Relaxed crystal structures

(H3O)PbFe5(HSO4)6(SO4)6 (P1), relaxed in r2SCAN+U:
{"group": "P1", "cell": {"a": 14.79, "b": 8.453, "c": 7.591, "alpha": 93.85, "beta": 89.55, "gamma": 90.01}, "sites": [["Pb", "1a", 0.9935, 0.9131, 0.0609], ["Fe", "1a", 0.1642, 0.4575, 0.9723], ["Fe", "1a", 0.3388, 0.9525, 0.9655], ["Fe", "1a", 0.503, 0.4504, 0.9592], ["Fe", "1a", 0.6722, 0.9607, 0.9636], ["Fe", "1a", 0.8341, 0.4618, 0.0256], ["S", "1a", 0.1935, 0.7906, 0.2182], ["S", "1a", 0.0042, 0.3249, 0.2378], ["S", "1a", 0.7921, 0.7971, 0.2568], ["S", "1a", 0.3358, 0.3011, 0.1886], ["S", "1a", 0.5044, 0.8015, 0.1778], ["S", "1a", 0.659, 0.2971, 0.2023], ["S", "1a", 0.1637, 0.1068, 0.7869], ["S", "1a", 0.9848, 0.5977, 0.772], ["S", "1a", 0.8403, 0.1277, 0.7847], ["S", "1a", 0.3349, 0.6044, 0.7483], ["S", "1a", 0.504, 0.102, 0.7451], ["S", "1a", 0.6778, 0.6024, 0.7654], ["O", "1a", 0.1437, 0.9371, 0.2273], ["O", "1a", 0.14, 0.6629, 0.1233], ["O", "1a", 0.2844, 0.8013, 0.1404], ["O", "1a", 0.2036, 0.7458, 0.41], ["O", "1a", 0.9373, 0.4478, 0.2005], ["O", "1a", 0.966, 0.1672, 0.2123], ["O", "1a", 0.0885, 0.3399, 0.1363], ["O", "1a", 0.0321, 0.3526, 0.4288], ["O", "1a", 0.7725, 0.9212, 0.1341], ["O", "1a", 0.7719, 0.6373, 0.176], ["O", "1a", 0.8834, 0.8118, 0.3193], ["O", "1a", 0.724, 0.8278, 0.409], ["O", "1a", 0.2751, 0.4282, 0.141], ["O", "1a", 0.3034, 0.1426, 0.1348], ["O", "1a", 0.4285, 0.3252, 0.1249], ["O", "1a", 0.3385, 0.3035, 0.3902], ["O", "1a", 0.449, 0.932, 0.1211], ["O", "1a", 0.4676, 0.6455, 0.1233], ["O", "1a", 0.5981, 0.8167, 0.119], ["O", "1a", 0.502, 0.8078, 0.3796], ["O", "1a", 0.6063, 0.424, 0.1289], ["O", "1a", 0.627, 0.1399, 0.1409], ["O", "1a", 0.7558, 0.3179, 0.1702], ["O", "1a", 0.6427, 0.3048, 0.4018], ["O", "1a", 0.2272, 0.9808, 0.8417], ["O", "1a", 0.2054, 0.2639, 0.8416], ["O", "1a", 0.0768, 0.0892, 0.8751], ["O", "1a", 0.1552, 0.0931, 0.5955], ["O", "1a", 0.0555, 0.4845, 0.8243], ["O", "1a", 0.0256, 0.7532, 0.7505], ["O", "1a", 0.9157, 0.6191, 0.9187], ["O", "1a", 0.9387, 0.5327, 0.6141], ["O", "1a", 0.8888, 0.9899, 0.8422], ["O", "1a", 0.8742, 0.2744, 0.8865], ["O", "1a", 0.7416, 0.1102, 0.8304], ["O", "1a", 0.853, 0.1439, 0.5972], ["O", "1a", 0.3946, 0.4802, 0.8128], ["O", "1a", 0.3715, 0.7627, 0.8034], ["O", "1a", 0.2427, 0.5884, 0.8212], ["O", "1a", 0.3325, 0.5849, 0.5541], ["O", "1a", 0.5626, 0.9806, 0.8198], ["O", "1a", 0.5385, 0.2622, 0.8047], ["O", "1a", 0.4107, 0.0878, 0.818], ["O", "1a", 0.5036, 0.0809, 0.5545], ["O", "1a", 0.7342, 0.4849, 0.8478], ["O", "1a", 0.709, 0.7653, 0.8156], ["O", "1a", 0.5819, 0.5851, 0.82], ["O", "1a", 0.6843, 0.5766, 0.5717], ["O", "1a", 0.0045, 0.9773, 0.5172], ["H", "1a", 0.2575, 0.6825, 0.4412], ["H", "1a", 0.9885, 0.4288, 0.5065], ["H", "1a", 0.7108, 0.7291, 0.4722], ["H", "1a", 0.3394, 0.4132, 0.451], ["H", "1a", 0.5047, 0.9185, 0.4414], ["H", "1a", 0.6609, 0.4087, 0.4639], ["H", "1a", 0.9498, 0.0464, 0.537], ["H", "1a", 0.0652, 0.036, 0.5441], ["H", "1a", 0.0007, 0.8896, 0.5977]]}

(H3O)PbFe5(HSO4)6(SO4)6 (P1), relaxed in r2SCAN+U+rVV10:
{"group": "P1", "cell": {"a": 14.578, "b": 8.35, "c": 7.449, "alpha": 92.9, "beta": 89.7, "gamma": 89.91}, "sites": [["Pb", "1a", 0.9919, 0.9122, 0.0484], ["Fe", "1a", 0.1641, 0.4569, 0.9698], ["Fe", "1a", 0.3383, 0.9531, 0.9728], ["Fe", "1a", 0.5031, 0.4496, 0.9675], ["Fe", "1a", 0.6736, 0.9608, 0.9605], ["Fe", "1a", 0.8347, 0.4601, 0.023], ["S", "1a", 0.19, 0.7873, 0.2205], ["S", "1a", 0.0048, 0.3193, 0.2359], ["S", "1a", 0.7956, 0.7949, 0.2571], ["S", "1a", 0.3349, 0.2994, 0.1976], ["S", "1a", 0.5067, 0.7995, 0.1871], ["S", "1a", 0.662, 0.2909, 0.2093], ["S", "1a", 0.1651, 0.1088, 0.7788], ["S", "1a", 0.9834, 0.5986, 0.7616], ["S", "1a", 0.8388, 0.1327, 0.7687], ["S", "1a", 0.336, 0.6086, 0.7493], ["S", "1a", 0.5024, 0.1057, 0.7445], ["S", "1a", 0.6754, 0.603, 0.7627], ["O", "1a", 0.1416, 0.9376, 0.2264], ["O", "1a", 0.1355, 0.6626, 0.1191], ["O", "1a", 0.2838, 0.7959, 0.1477], ["O", "1a", 0.1966, 0.7349, 0.4146], ["O", "1a", 0.9418, 0.4511, 0.1944], ["O", "1a", 0.9616, 0.1645, 0.2029], ["O", "1a", 0.0929, 0.3303, 0.1397], ["O", "1a", 0.0292, 0.3387, 0.4328], ["O", "1a", 0.7791, 0.9206, 0.1271], ["O", "1a", 0.7719, 0.6343, 0.1787], ["O", "1a", 0.8882, 0.8043, 0.3216], ["O", "1a", 0.7268, 0.8323, 0.41], ["O", "1a", 0.2762, 0.4307, 0.1421], ["O", "1a", 0.3001, 0.1405, 0.1451], ["O", "1a", 0.4301, 0.3187, 0.1361], ["O", "1a", 0.3353, 0.3035, 0.4029], ["O", "1a", 0.4504, 0.9332, 0.1304], ["O", "1a", 0.4672, 0.6426, 0.1364], ["O", "1a", 0.6008, 0.8112, 0.1203], ["O", "1a", 0.508, 0.8073, 0.3923], ["O", "1a", 0.6089, 0.4227, 0.1371], ["O", "1a", 0.6277, 0.134, 0.1459], ["O", "1a", 0.76, 0.3096, 0.1727], ["O", "1a", 0.6474, 0.2953, 0.4124], ["O", "1a", 0.2249, 0.9778, 0.8456], ["O", "1a", 0.2089, 0.2657, 0.8349], ["O", "1a", 0.0743, 0.0968, 0.8602], ["O", "1a", 0.1614, 0.0934, 0.5835], ["O", "1a", 0.0531, 0.4812, 0.82], ["O", "1a", 0.0272, 0.7534, 0.7354], ["O", "1a", 0.9128, 0.6244, 0.9087], ["O", "1a", 0.9363, 0.533, 0.6018], ["O", "1a", 0.8874, 0.9883, 0.8188], ["O", "1a", 0.876, 0.275, 0.8772], ["O", "1a", 0.7391, 0.1158, 0.8201], ["O", "1a", 0.8493, 0.1579, 0.5788], ["O", "1a", 0.3928, 0.4782, 0.8181], ["O", "1a", 0.3753, 0.7658, 0.8071], ["O", "1a", 0.241, 0.5963, 0.817], ["O", "1a", 0.3361, 0.5918, 0.551], ["O", "1a", 0.5604, 0.9781, 0.8182], ["O", "1a", 0.5405, 0.2649, 0.8047], ["O", "1a", 0.4081, 0.0953, 0.8212], ["O", "1a", 0.5001, 0.087, 0.5502], ["O", "1a", 0.7313, 0.4806, 0.8463], ["O", "1a", 0.7105, 0.7657, 0.8094], ["O", "1a", 0.5784, 0.591, 0.8217], ["O", "1a", 0.68, 0.5766, 0.5654], ["O", "1a", 0.0062, 0.9855, 0.5028], ["H", "1a", 0.255, 0.6803, 0.4498], ["H", "1a", 0.9854, 0.4221, 0.5065], ["H", "1a", 0.7083, 0.7315, 0.4705], ["H", "1a", 0.339, 0.4159, 0.4595], ["H", "1a", 0.5066, 0.9216, 0.4504], ["H", "1a", 0.6625, 0.4034, 0.4723], ["H", "1a", 0.9518, 0.0573, 0.5199], ["H", "1a", 0.0685, 0.042, 0.5292], ["H", "1a", 0.0008, 0.8958, 0.585]]}
